Relaxed point defects in Zn2GaO2N (Cmc21)

Each is one defect in a periodic cell, named by the atoms that it adds and removes. Nearby atoms may have rearranged, and its site needn't be the most stable one. Unless it was free, the lattice is the bulk crystal's, which may come from another functional.

Zn in place of one O atom (Ga12N12O23Zn25, charge +3, atomic moments summing to 0.7 μB), loosely relaxed in r2SCAN+rVV10:
72
Lattice="-9.5863 0 0 -4.7932 -8.3554 0 0 0 10.391" pbc="T T T"
Zn -1.593 -0.907 0.047
Zn -5.918 -0.166 1.176
N -9.571 -3.769 1.895
N -6.379 -3.765 1.901
N -3.187 -3.776 1.892
O -7.82 -0.822 1.937
O -11.157 -6.52 1.986
O -7.996 -6.435 2.017
O -4.804 -6.411 1.985
O -1.565 -0.88 2.022
Ga -11.16 -4.594 2.572
Ga -7.98 -4.582 2.588
Ga -4.786 -4.587 2.587
Zn -9.537 -1.911 2.551
Zn -12.867 -7.352 2.716
Zn -6.376 -7.387 2.659
Zn -2.984 -2.014 2.666
Zn -6.485 -2.062 2.774
Zn -9.493 -7.211 2.912
N -11.172 -4.593 4.476
N -7.981 -4.587 4.495
N -4.793 -4.579 4.489
O -9.545 -1.926 4.544
O -12.792 -7.444 4.643
O -6.395 -7.437 4.61
O -3.188 -1.914 4.611
O -6.368 -1.919 4.688
O -9.586 -7.474 4.774
Zn -11.223 -6.413 5.238
Zn -4.811 -6.42 5.218
Ga -9.575 -3.768 5.169
Ga -6.383 -3.811 5.215
Ga -3.193 -3.799 5.166
Zn -1.537 -0.919 5.196
Zn -7.94 -6.411 5.255
Zn -8.004 -0.921 5.264
Zn -4.758 -0.973 5.354
N -9.589 -3.788 7.08
N -6.405 -3.809 7.113
N -3.203 -3.821 7.066
O -11.224 -6.434 7.242
O -4.831 -6.421 7.219
O -8.019 -0.882 7.224
O -1.562 -0.868 7.154
O -8.011 -6.446 7.253
O -4.784 -0.926 7.391
Zn -3.04 -1.991 7.643
Zn -6.506 -1.972 7.697
Zn -9.608 -1.94 7.747
Zn -12.842 -7.399 7.826
Zn -9.626 -7.351 7.783
Ga -11.184 -4.578 7.761
Ga -8.007 -4.598 7.794
Ga -4.799 -4.589 7.785
Zn -6.401 -7.42 7.859
Zn -4.696 -1.084 9.548
N -8.002 -4.588 9.709
N -11.183 -4.533 9.672
N -4.802 -4.533 9.698
O -3.07 -1.968 9.715
O -12.825 -7.433 9.817
O -6.44 -7.438 9.828
O -9.638 -1.943 9.766
O -6.438 -1.88 9.818
O -9.709 -7.544 9.962
Zn -11.297 -6.324 10.277
Zn -8.127 -0.935 10.303
Zn -8.035 -6.442 10.389
Zn -4.851 -6.395 10.362
Ga -9.588 -3.764 10.371
Ga -6.407 -3.758 10.376
Ga -3.195 -3.758 10.366

Zn in place of one N atom (Ga12N11O24Zn25, charge +1), loosely relaxed in r2SCAN+rVV10:
72
Lattice="-9.5863 0 0 -4.7932 -8.3554 0 0 0 10.391" pbc="T T T"
Zn -4.783 -0.963 0.028
Zn -8.022 -0.947 0.02
Zn -1.557 -0.949 0.03
Zn -9.584 -3.333 1.646
N -6.452 -3.856 1.922
N -3.139 -3.856 1.922
O -11.136 -6.49 1.992
O -8.039 -6.487 1.991
O -4.788 -6.452 1.997
O -4.799 -1 1.998
O -7.953 -0.889 2.022
O -1.67 -0.845 2.018
Zn -9.578 -7.537 2.638
Zn -12.753 -7.375 2.598
Zn -6.423 -7.342 2.615
Ga -4.799 -4.63 2.591
Zn -6.392 -1.991 2.576
Zn -3.196 -1.984 2.565
Ga -11.211 -4.753 2.72
Ga -7.983 -4.75 2.734
Zn -9.616 -1.299 2.872
N -4.79 -4.614 4.495
O -12.789 -7.462 4.563
O -9.576 -7.509 4.607
O -6.365 -7.463 4.577
N -11.189 -4.621 4.597
N -7.963 -4.637 4.615
O -6.361 -1.972 4.575
O -3.201 -1.97 4.569
O -9.575 -1.917 4.692
Zn -11.169 -6.512 5.202
Zn -7.982 -6.518 5.224
Zn -4.782 -6.456 5.221
Ga -9.572 -3.8 5.21
Ga -6.355 -3.785 5.21
Ga -3.223 -3.782 5.197
Zn -7.87 -0.92 5.221
Zn -1.691 -0.924 5.223
Zn -4.78 -0.99 5.256
N -9.592 -3.787 7.141
N -6.372 -3.79 7.109
N -3.223 -3.793 7.095
O -7.907 -0.876 7.147
O -1.683 -0.875 7.148
O -11.187 -6.486 7.193
O -7.994 -6.482 7.216
O -4.795 -6.458 7.231
O -4.794 -0.944 7.214
Zn -9.589 -1.814 7.468
Ga -11.234 -4.651 7.698
Ga -7.951 -4.646 7.71
Zn -9.593 -7.468 7.842
Ga -4.796 -4.611 7.809
Zn -3.2 -1.951 7.806
Zn -6.39 -1.947 7.813
Zn -12.788 -7.442 7.887
Zn -6.391 -7.442 7.889
O -9.584 -1.645 9.424
N -11.2 -4.588 9.617
N -7.998 -4.564 9.634
N -4.796 -4.567 9.725
O -9.583 -7.479 9.806
O -6.419 -7.43 9.848
Ga -9.611 -3.527 9.764
O -6.406 -1.935 9.827
O -3.172 -1.942 9.816
O -12.754 -7.429 9.85
Zn -11.137 -6.413 10.354
Zn -8.028 -6.404 10.359
Zn -4.794 -6.439 10.361
Ga -6.417 -3.777 10.386
Ga -3.172 -3.778 10.382

Zn in place of one N atom (Ga12N11O24Zn25, charge +3), loosely relaxed in r2SCAN+rVV10:
72
Lattice="-9.5863 0 0 -4.7932 -8.3554 0 0 0 10.391" pbc="T T T"
Zn -4.783 -0.962 0.023
Zn -7.935 -0.942 0
Zn -1.641 -0.941 0.007
Zn -9.579 -2.563 1.755
N -6.411 -3.782 1.873
N -3.179 -3.783 1.872
O -4.798 -6.462 1.978
O -11.108 -6.379 1.955
O -8.076 -6.373 1.962
O -4.79 -0.925 1.995
O -8.132 -1.003 2.071
O -1.458 -0.998 2.068
Zn -12.694 -7.349 2.468
Zn -6.492 -7.342 2.473
Zn -9.591 -7.461 2.636
Ga -11.185 -4.571 2.593
Ga -7.994 -4.566 2.6
Ga -4.796 -4.615 2.557
Zn -6.395 -1.926 2.579
Zn -3.187 -1.928 2.579
Zn -9.601 -0.667 3.461
O -12.86 -7.592 4.47
O -6.312 -7.6 4.474
N -11.169 -4.606 4.493
N -7.999 -4.61 4.501
N -4.792 -4.634 4.456
O -9.586 -7.5 4.59
O -6.37 -1.966 4.573
O -3.203 -1.964 4.573
O -9.582 -1.887 4.963
Zn -11.21 -6.503 5.097
Zn -7.958 -6.506 5.101
Ga -6.367 -3.8 5.148
Ga -3.215 -3.8 5.142
Zn -4.792 -6.463 5.171
Ga -9.584 -3.803 5.214
Zn -4.786 -0.983 5.23
Zn -7.789 -0.955 5.405
Zn -1.787 -0.962 5.42
N -3.216 -3.815 7.043
O -11.22 -6.523 7.109
O -7.964 -6.527 7.113
N -6.374 -3.816 7.051
O -4.801 -6.49 7.175
N -9.587 -3.872 7.183
O -4.793 -0.966 7.187
O -7.956 -0.934 7.334
O -1.629 -0.935 7.346
Zn -9.585 -1.939 7.505
Ga -11.268 -4.705 7.67
Ga -7.91 -4.709 7.674
Ga -4.793 -4.637 7.742
Zn -9.595 -7.474 7.755
Zn -6.349 -1.997 7.805
Zn -3.24 -2 7.805
Zn -12.801 -7.429 7.881
Zn -6.386 -7.43 7.889
N -11.243 -4.65 9.608
N -7.926 -4.652 9.615
O -9.584 -7.498 9.734
N -4.792 -4.593 9.659
Ga -9.586 -3.859 9.74
O -6.386 -1.954 9.809
O -3.185 -1.955 9.807
O -12.782 -7.469 9.855
O -6.392 -7.466 9.862
O -9.582 -2.037 10.127
Zn -11.141 -6.475 10.324
Zn -8.031 -6.474 10.334
Ga -3.204 -3.791 10.349
Zn -4.79 -6.426 10.352
Ga -6.375 -3.791 10.352

Zn in place of one N atom (Ga12N11O24Zn25, charge +5), loosely relaxed in r2SCAN+rVV10:
72
Lattice="-9.5863 0 0 -4.7932 -8.3554 0 0 0 10.391" pbc="T T T"
Zn -4.788 -6.426 -0.001
Ga -6.381 -3.76 0.015
Ga -3.196 -3.758 0.018
Zn -4.788 -0.938 0.047
Zn -7.966 -0.996 0.05
Zn -1.613 -0.996 0.054
Zn -9.59 -5.462 0.764
N -6.394 -3.747 1.928
N -3.19 -3.744 1.929
O -4.8 -6.408 2.011
O -11.052 -6.314 1.969
O -8.142 -6.307 1.969
O -7.974 -0.901 2.013
O -4.796 -0.896 2.007
O -1.625 -0.898 2.015
Zn -12.769 -7.393 2.578
Zn -6.414 -7.392 2.58
Ga -4.792 -4.569 2.615
Zn -6.365 -1.898 2.632
Zn -3.235 -1.898 2.639
Zn -9.602 -7.52 2.783
Ga -11.52 -4.715 2.839
Ga -7.654 -4.712 2.836
Zn -9.593 -1.479 2.81
O -12.763 -7.414 4.53
O -6.406 -7.412 4.531
N -4.787 -4.55 4.516
N -11.173 -4.567 4.633
N -7.992 -4.567 4.632
O -6.359 -1.924 4.614
O -3.209 -1.922 4.621
O -9.584 -7.455 4.695
O -9.581 -1.916 4.675
Zn -4.788 -6.42 5.145
Zn -7.903 -0.883 5.194
Zn -1.665 -0.88 5.201
Zn -11.184 -6.48 5.256
Zn -7.984 -6.479 5.255
Ga -9.581 -3.723 5.289
Ga -6.337 -3.713 5.265
Ga -3.237 -3.713 5.268
Zn -4.785 -0.949 5.319
O -7.928 -0.918 7.137
O -1.666 -0.912 7.144
O -4.8 -6.42 7.151
N -6.373 -3.786 7.159
N -3.214 -3.786 7.164
O -11.199 -6.494 7.264
O -7.984 -6.494 7.261
N -9.587 -3.782 7.291
O -4.797 -0.934 7.273
Zn -9.592 -1.739 7.566
Ga -11.269 -4.684 7.729
Ga -7.901 -4.685 7.728
Zn -12.866 -7.469 7.757
Zn -6.321 -7.463 7.763
Ga -4.795 -4.621 7.826
Zn -6.389 -1.932 7.824
Zn -3.207 -1.93 7.825
Zn -9.592 -7.476 7.852
Ga -9.58 -3.574 9.466
O -12.916 -7.557 9.739
O -6.25 -7.559 9.744
N -4.789 -4.586 9.742
O -9.586 -1.802 9.694
N -11.141 -4.627 9.776
N -8.021 -4.63 9.77
O -6.383 -1.945 9.833
O -3.194 -1.945 9.834
O -9.583 -7.368 9.892
Zn -11.403 -6.589 10.086
Zn -7.762 -6.588 10.097

Zn in place of one N atom (Ga12N11O24Zn25, charge -1), loosely relaxed in r2SCAN+rVV10:
72
Lattice="-9.5863 0 0 -4.7932 -8.3554 0 0 0 10.391" pbc="T T T"
Zn -4.771 -0.988 0.045
Zn -8.043 -1.013 0.065
Zn -1.471 -1.027 0.064
Zn -9.674 -3.194 1.781
O -8.057 -6.468 1.946
N -6.412 -3.843 1.877
N -3.197 -3.82 1.895
O -11.161 -6.395 2.022
O -4.774 -6.424 2
O -4.87 -0.964 2.009
O -1.84 -0.664 1.975
O -8.058 -0.897 2.071
Ga -8.05 -4.672 2.526
Zn -6.465 -1.979 2.541
Zn -3.204 -1.94 2.532
Zn -9.607 -7.483 2.614
Zn -12.746 -7.385 2.601
Zn -6.427 -7.249 2.633
Ga -4.799 -4.596 2.576
Ga -11.235 -4.595 2.754
Zn -9.846 -1.325 2.989
N -7.986 -4.591 4.467
N -4.791 -4.602 4.484
O -12.783 -7.451 4.576
O -9.593 -7.499 4.592
O -6.372 -7.435 4.598
N -11.228 -4.642 4.638
O -6.381 -1.953 4.557
O -3.224 -1.958 4.576
O -9.598 -1.83 4.89
Zn -8.012 -6.45 5.133
Ga -9.593 -3.764 5.131
Ga -6.383 -3.782 5.142
Zn -11.175 -6.504 5.231
Zn -4.772 -6.443 5.211
Ga -3.231 -3.772 5.216
Zn -4.803 -0.977 5.24
Zn -7.883 -0.905 5.248
Zn -1.742 -0.889 5.281
N -9.56 -3.84 7.048
N -6.348 -3.794 7.045
O -7.98 -6.511 7.126
N -3.196 -3.793 7.114
O -11.181 -6.497 7.225
O -4.77 -6.466 7.221
O -4.788 -0.952 7.205
O -7.9 -0.88 7.188
O -1.664 -0.899 7.204
Zn -9.572 -1.906 7.52
Ga -7.938 -4.66 7.643
Ga -11.172 -4.635 7.715
Zn -9.57 -7.468 7.831
Ga -4.781 -4.617 7.788
Zn -6.389 -1.966 7.807
Zn -3.196 -1.955 7.835
Zn -12.776 -7.451 7.93
Zn -6.384 -7.439 7.865
N -7.869 -4.693 9.52
O -9.536 -1.82 9.461
N -11.128 -4.609 9.622
N -4.741 -4.603 9.697
O -9.568 -7.505 9.798
O -6.345 -7.503 9.812
O -6.39 -1.965 9.817
O -3.157 -1.956 9.828
O -12.725 -7.481 9.892
Ga -9.435 -3.726 10.043
Zn -7.959 -6.487 10.332
Ga -6.373 -3.825 10.346
Zn -4.769 -6.466 10.369
Zn -11.118 -6.421 10.381
Ga -3.119 -3.806 10.364

Zn in place of one N atom (Ga12N11O24Zn25, charge +2, atomic moments summing to 0.6 μB), loosely relaxed in r2SCAN+rVV10:
72
Lattice="-9.5863 0 0 -4.7932 -8.3554 0 0 0 10.391" pbc="T T T"
Zn -4.781 -0.963 0.026
O -11.096 -6.39 1.93
O -8.082 -6.38 1.933
N -6.405 -3.794 1.876
N -3.194 -3.789 1.878
Zn -9.598 -2.508 1.868
O -4.795 -6.469 1.981
O -8.141 -1.021 2.032
O -1.447 -1.019 2.038
O -4.799 -0.931 2.002
Zn -12.673 -7.353 2.45
Zn -6.512 -7.351 2.455
Zn -9.581 -7.465 2.643
Ga -11.222 -4.604 2.586
Ga -7.973 -4.596 2.599
Ga -4.799 -4.622 2.571
Zn -6.403 -1.936 2.581
Zn -3.186 -1.926 2.579
Zn -9.592 -0.524 3.46
O -12.854 -7.602 4.463
O -6.309 -7.607 4.472
N -11.172 -4.62 4.473
N -7.991 -4.629 4.49
N -4.788 -4.631 4.471
O -9.584 -7.5 4.596
O -6.375 -1.978 4.576
O -3.201 -1.976 4.575
O -9.58 -1.922 4.794
Zn -11.208 -6.509 5.119
Zn -7.952 -6.516 5.131
Zn -4.79 -6.462 5.18
Ga -9.581 -3.807 5.191
Ga -6.374 -3.81 5.164
Ga -3.203 -3.807 5.161
Zn -4.786 -0.99 5.226
Zn -7.847 -1.013 5.399
Zn -1.728 -1.017 5.404
O -11.211 -6.497 7.126
O -7.97 -6.494 7.141
N -9.591 -3.836 7.101
N -6.39 -3.822 7.07
N -3.207 -3.823 7.065
O -4.795 -6.488 7.174
O -4.792 -0.963 7.183
O -7.966 -0.94 7.313
O -1.617 -0.942 7.317
Zn -9.592 -7.469 7.746
Ga -11.209 -4.658 7.698
Ga -7.975 -4.655 7.708
Ga -4.798 -4.639 7.747
Zn -9.585 -1.967 7.742
Zn -6.356 -1.988 7.797
Zn -3.23 -1.989 7.797
Zn -12.79 -7.436 7.86
Zn -6.39 -7.438 7.86
N -11.22 -4.628 9.632
N -7.967 -4.617 9.646
O -9.583 -7.505 9.727
N -4.792 -4.599 9.663
O -12.779 -7.467 9.843
O -6.391 -7.468 9.84
O -9.576 -1.952 9.831
O -6.378 -1.96 9.808
O -3.191 -1.96 9.806
Ga -9.6 -3.84 10.109
Zn -11.143 -6.478 10.286
Zn -8.022 -6.474 10.294
Zn -4.792 -6.438 10.345
Ga -6.378 -3.796 10.351
Ga -3.206 -3.794 10.352
Zn -7.945 -0.952 10.367
Zn -1.623 -0.952 10.379

Zn in place of one N atom (Ga12N11O24Zn25, charge +4, atomic moments summing to 0.7 μB), loosely relaxed in r2SCAN+rVV10:
72
Lattice="-9.5863 0 0 -4.7932 -8.3554 0 0 0 10.391" pbc="T T T"
Zn -4.787 -6.432 0.003
Ga -6.389 -3.768 0.02
Ga -3.192 -3.766 0.019
Zn -4.788 -0.992 0.028
Zn -7.956 -0.948 0.043
Zn -1.624 -0.945 0.047
Zn -9.581 -4.997 0.946
N -6.392 -3.783 1.934
N -3.192 -3.78 1.933
O -11.098 -6.376 1.975
O -8.095 -6.367 1.972
O -4.798 -6.439 2.016
O -7.981 -0.921 2.013
O -4.794 -0.921 1.991
O -1.616 -0.913 2.015
Zn -12.766 -7.404 2.601
Zn -6.417 -7.397 2.604
Ga -4.791 -4.614 2.628
Zn -6.364 -1.923 2.607
Zn -3.23 -1.922 2.609
Zn -9.598 -7.511 2.715
Ga -11.373 -4.649 2.784
Ga -7.796 -4.647 2.789
Zn -9.593 -1.589 2.769
N -4.792 -4.584 4.528
O -9.585 -7.472 4.649
O -12.768 -7.43 4.554
O -6.403 -7.427 4.556
N -11.165 -4.575 4.627
N -8.004 -4.575 4.63
O -6.366 -1.948 4.598
O -3.204 -1.948 4.6
O -9.582 -1.924 4.676
Zn -11.178 -6.484 5.228
Zn -7.992 -6.485 5.231
Zn -4.789 -6.448 5.18
Ga -6.349 -3.747 5.243
Ga -3.23 -3.747 5.24
Zn -7.9 -0.898 5.189
Zn -1.671 -0.895 5.19
Ga -9.585 -3.733 5.298
Zn -4.784 -0.964 5.272
N -6.38 -3.808 7.148
N -3.211 -3.807 7.146
O -7.912 -0.895 7.141
O -1.679 -0.891 7.142
O -11.18 -6.492 7.236
O -8 -6.493 7.238
O -4.798 -6.45 7.192
O -4.795 -0.965 7.227
N -9.589 -3.765 7.3
Zn -9.59 -1.691 7.533
Ga -11.27 -4.702 7.742
Ga -7.906 -4.702 7.745
Zn -9.592 -7.506 7.826
Zn -12.821 -7.449 7.818
Zn -6.361 -7.447 7.818
Ga -4.795 -4.632 7.824
Zn -6.387 -1.95 7.804
Zn -3.205 -1.949 7.803
Ga -9.585 -3.502 9.393
N -4.791 -4.582 9.739
O -9.588 -1.728 9.659
O -12.825 -7.478 9.79
O -9.581 -7.479 9.817
O -6.337 -7.478 9.79
N -11.12 -4.6 9.777
N -8.05 -4.6 9.779
O -6.405 -1.958 9.815
O -3.171 -1.957 9.813
Zn -11.249 -6.571 10.264
Zn -7.914 -6.572 10.261

Zn in place of one Ga atom (Ga11N12O24Zn25, charge -1), loosely relaxed in r2SCAN+rVV10:
72
Lattice="-9.5863 0 0 -4.7932 -8.3554 0 0 0 10.391" pbc="T T T"
Zn -7.995 -0.946 0.036
Zn -4.783 -0.941 0.042
Zn -1.575 -0.948 0.035
N -6.392 -3.783 1.896
N -3.197 -3.784 1.896
O -11.189 -6.436 2.004
O -7.993 -6.438 2.003
O -4.797 -6.432 1.999
N -9.588 -3.774 1.969
O -7.984 -0.897 2.018
O -4.792 -0.906 2.018
O -1.601 -0.898 2.017
Zn -12.786 -7.413 2.626
Zn -9.592 -7.415 2.624
Zn -6.398 -7.414 2.624
Ga -11.173 -4.582 2.577
Ga -8.002 -4.584 2.576
Ga -4.794 -4.587 2.57
Zn -9.587 -1.93 2.573
Zn -6.397 -1.93 2.573
Zn -3.19 -1.931 2.573
N -11.189 -4.577 4.5
N -7.977 -4.577 4.498
N -4.79 -4.574 4.486
O -9.584 -7.454 4.601
O -6.385 -7.45 4.602
O -12.783 -7.45 4.603
O -9.578 -1.913 4.609
O -6.381 -1.917 4.595
O -3.189 -1.917 4.594
Zn -11.182 -6.428 5.173
Zn -7.985 -6.428 5.171
Zn -4.79 -6.425 5.177
Ga -9.582 -3.765 5.167
Ga -6.385 -3.763 5.173
Ga -3.193 -3.763 5.172
Zn -7.98 -0.935 5.237
Zn -4.784 -0.936 5.238
Zn -1.588 -0.936 5.235
N -9.587 -3.786 7.077
N -6.386 -3.777 7.08
N -3.202 -3.777 7.08
O -11.191 -6.448 7.181
O -7.995 -6.448 7.179
O -4.799 -6.437 7.196
O -7.983 -0.902 7.2
O -4.793 -0.907 7.207
O -1.604 -0.902 7.198
Zn -12.786 -7.422 7.844
Zn -9.594 -7.417 7.831
Zn -6.403 -7.422 7.843
Ga -11.187 -4.592 7.777
Ga -7.987 -4.593 7.776
Ga -4.794 -4.586 7.777
Zn -9.589 -1.94 7.795
Zn -6.397 -1.93 7.785
Zn -3.192 -1.931 7.784
N -11.237 -4.604 9.657
N -7.928 -4.604 9.656
N -4.791 -4.569 9.688
O -9.586 -7.461 9.802
O -6.393 -7.451 9.81
O -12.776 -7.45 9.812
O -6.378 -1.915 9.797
O -3.193 -1.917 9.795
O -9.578 -1.829 9.752
Zn -11.174 -6.411 10.365
Zn -7.995 -6.411 10.364
Zn -4.792 -6.427 10.36
Zn -9.58 -3.775 10.379
Ga -6.397 -3.772 10.364
Ga -3.182 -3.773 10.364

Ga in place of one O atom (Ga13N12O23Zn24, charge +1), loosely relaxed in r2SCAN+rVV10:
72
Lattice="-9.5863 0 0 -4.7932 -8.3554 0 0 0 10.391" pbc="T T T"
Zn -8.011 -6.423 0.032
Ga -3.219 -3.703 0.004
Zn -8.005 -0.93 0.023
Zn -1.596 -0.93 0.054
Ga -10.675 -8.187 1.331
O -11.318 -6.428 1.901
N -9.587 -3.805 1.885
N -6.399 -3.759 1.902
N -3.2 -3.706 1.919
O -4.826 -6.39 1.977
O -1.558 -0.934 2.015
O -8.001 -6.488 2.058
O -7.959 -0.89 2.071
Zn -6.334 -7.441 2.621
Ga -11.189 -4.593 2.561
Ga -8.007 -4.629 2.578
Ga -4.787 -4.561 2.575
Zn -9.581 -1.966 2.582
Zn -3.252 -1.859 2.642
Zn -12.906 -7.365 2.71
Zn -6.382 -1.988 2.713
Zn -8.963 -7.965 3.04
N -11.17 -4.592 4.472
N -7.981 -4.577 4.483
N -4.789 -4.585 4.481
O -6.379 -7.458 4.596
O -12.787 -7.442 4.641
O -9.569 -1.938 4.584
O -6.365 -1.925 4.674
O -3.159 -1.949 4.712
O -9.537 -7.485 4.834
Zn -11.167 -6.433 5.149
Zn -7.922 -6.391 5.232
Zn -4.807 -6.421 5.204
Ga -9.576 -3.774 5.168
Ga -6.383 -3.804 5.183
Ga -3.183 -3.806 5.168
Zn -8.004 -0.937 5.217
Zn -1.552 -0.936 5.237
Zn -4.757 -1.011 5.392
N -9.584 -3.783 7.082
N -6.4 -3.828 7.08
N -3.215 -3.803 7.074
O -11.228 -6.406 7.187
O -7.959 -6.429 7.219
O -4.829 -6.426 7.204
O -8.025 -0.895 7.174
O -1.575 -0.887 7.209
O -4.811 -0.92 7.397
Zn -9.602 -7.329 7.709
Ga -11.194 -4.56 7.747
Zn -6.503 -1.986 7.674
Zn -3.112 -1.967 7.711
Zn -12.82 -7.417 7.774
Ga -7.999 -4.597 7.789
Ga -4.8 -4.591 7.785
Zn -9.591 -1.935 7.785
Zn -6.392 -7.425 7.881
O -12.85 -7.446 9.747
O -9.624 -7.341 9.731
N -8.005 -4.588 9.701
N -11.211 -4.465 9.658
N -4.796 -4.543 9.7
O -6.485 -1.987 9.685
Zn -4.845 -0.949 9.724
O -6.425 -7.442 9.844
O -9.585 -1.906 9.802
O -3.187 -1.887 9.759
Zn -11.319 -6.3 10.183
Zn -4.826 -6.405 10.356
Ga -6.413 -3.77 10.37
Ga -9.587 -3.75 10.369

Ga in place of one O atom (Ga13N12O23Zn24, charge +3), loosely relaxed in r2SCAN+rVV10:
72
Lattice="-9.5863 0 0 -4.7932 -8.3554 0 0 0 10.391" pbc="T T T"
Zn -8.011 -0.961 0.031
Zn -1.606 -0.963 0.032
Ga -9.599 -8.021 1.73
N -9.604 -3.752 1.873
N -6.371 -3.731 1.862
N -3.248 -3.735 1.864
O -4.81 -6.443 1.983
O -7.96 -0.906 2.003
O -1.665 -0.903 2.003
O -11.025 -6.535 2.101
O -8.177 -6.534 2.09
Ga -11.238 -4.502 2.498
Ga -7.97 -4.495 2.499
Zn -9.608 -1.884 2.545
Zn -6.342 -1.866 2.543
Zn -12.788 -7.41 2.612
Zn -6.418 -7.408 2.609
Ga -4.807 -4.614 2.55
Zn -3.273 -1.873 2.556
Zn -9.605 -6.225 3.611
N -11.151 -4.687 4.435
N -8.052 -4.682 4.433
N -4.806 -4.629 4.453
O -9.599 -1.978 4.549
O -12.826 -7.503 4.57
O -6.375 -7.503 4.566
O -6.391 -1.967 4.556
O -3.215 -1.968 4.566
O -9.601 -7.445 5.108
Ga -6.401 -3.821 5.121
Ga -3.209 -3.822 5.126
Zn -4.806 -6.472 5.172
Ga -9.602 -3.767 5.187
Zn -8.016 -0.982 5.175
Zn -1.589 -0.979 5.18
Zn -4.804 -1.038 5.251
Zn -11.449 -6.447 5.367
Zn -7.75 -6.443 5.358
N -6.423 -3.852 7.025
N -3.199 -3.852 7.029
N -9.605 -3.823 7.084
O -8.036 -0.91 7.137
O -1.59 -0.913 7.143
O -4.818 -6.473 7.181
Zn -9.612 -7.406 7.328
O -11.273 -6.459 7.325
O -7.948 -6.459 7.314
O -4.81 -0.974 7.371
Zn -6.534 -2.013 7.644
Ga -4.811 -4.629 7.725
Zn -9.605 -1.95 7.748
Zn -3.092 -2.016 7.655
Ga -11.203 -4.598 7.794
Ga -8.006 -4.598 7.79
Zn -12.874 -7.488 7.892
Zn -6.352 -7.487 7.89
N -4.807 -4.575 9.642
Zn -4.811 -1.016 9.551
N -11.193 -4.572 9.705
N -8.008 -4.572 9.702
O -6.472 -1.954 9.69
O -3.15 -1.956 9.704
O -9.601 -1.916 9.758
O -12.796 -7.463 9.853
O -6.409 -7.465 9.852
O -9.604 -7.58 10.26
Zn -11.23 -6.414 10.29
Zn -7.974 -6.414 10.288
Ga -6.387 -3.757 10.327
Ga -3.226 -3.761 10.334
Ga -9.599 -3.736 10.349
Zn -4.81 -6.417 10.361

Ga in place of one O atom (Ga13N12O23Zn24, charge +5), loosely relaxed in r2SCAN+rVV10:
72
Lattice="-9.5863 0 0 -4.7932 -8.3554 0 0 0 10.391" pbc="T T T"
Ga -9.564 -3.777 0.036
Zn -8.005 -0.919 0.038
Zn -4.734 -0.934 0.05
Zn -1.531 -0.878 0.074
Ga -6.992 -5.784 0.84
N -6.392 -4.115 1.797
N -9.571 -3.792 1.941
N -3.167 -3.797 1.89
O -11.186 -6.447 1.987
O -7.989 -0.983 2.001
O -4.793 -0.975 2.011
O -1.56 -0.863 2.05
O -7.925 -6.453 2.273
Zn -9.623 -7.476 2.617
Ga -11.167 -4.605 2.614
Zn -9.608 -1.946 2.646
Zn -6.398 -1.938 2.558
Zn -3.144 -1.939 2.58
Zn -12.484 -7.627 2.736
Ga -4.728 -4.333 2.692
Ga -8.093 -4.517 2.819
Zn -6.687 -7.74 3.12
N -11.156 -4.554 4.509
N -4.774 -4.537 4.528
O -6.39 -1.966 4.519
O -12.794 -7.468 4.597
O -9.603 -7.47 4.588
O -9.58 -1.917 4.634
O -3.139 -1.912 4.568
N -7.987 -4.553 4.658
O -6.409 -7.446 4.954
Zn -11.192 -6.399 5.145
Zn -4.772 -0.987 5.148
Zn -4.726 -6.391 5.166
Ga -6.377 -3.739 5.25
Ga -3.132 -3.729 5.218
Zn -7.969 -0.972 5.244
Zn -8.111 -6.408 5.254
Ga -9.606 -3.724 5.277
Zn -1.572 -1.062 5.393
O -11.234 -6.361 7.135
N -6.364 -3.745 7.146
N -3.135 -3.714 7.11
O -4.755 -0.985 7.106
O -4.736 -6.356 7.238
N -9.568 -3.739 7.179
O -7.978 -0.903 7.192
O -8.037 -6.436 7.336
Zn -6.32 -7.386 7.401
O -1.565 -0.893 7.351
Zn -9.848 -7.562 7.597
Ga -4.727 -4.488 7.727
Zn -6.381 -1.871 7.745
Zn -12.738 -7.437 7.754
Ga -11.162 -4.561 7.806
Ga -7.965 -4.505 7.755
Zn -3.182 -1.894 7.846
Zn -9.547 -1.9 7.863
Zn -8.181 -6.674 9.333
O -9.767 -7.566 9.634
N -11.136 -4.582 9.717
N -4.729 -4.48 9.666
O -12.746 -7.478 9.763
N -7.9 -4.67 9.788
O -6.385 -1.831 9.783
Zn -4.625 -6.364 9.89
O -9.566 -1.938 9.867
O -3.121 -1.863 9.852
O -6.399 -7.225 10.153
Ga -6.287 -3.584 10.226
Zn -11.181 -6.423 10.364
Ga -3.109 -3.713 10.369
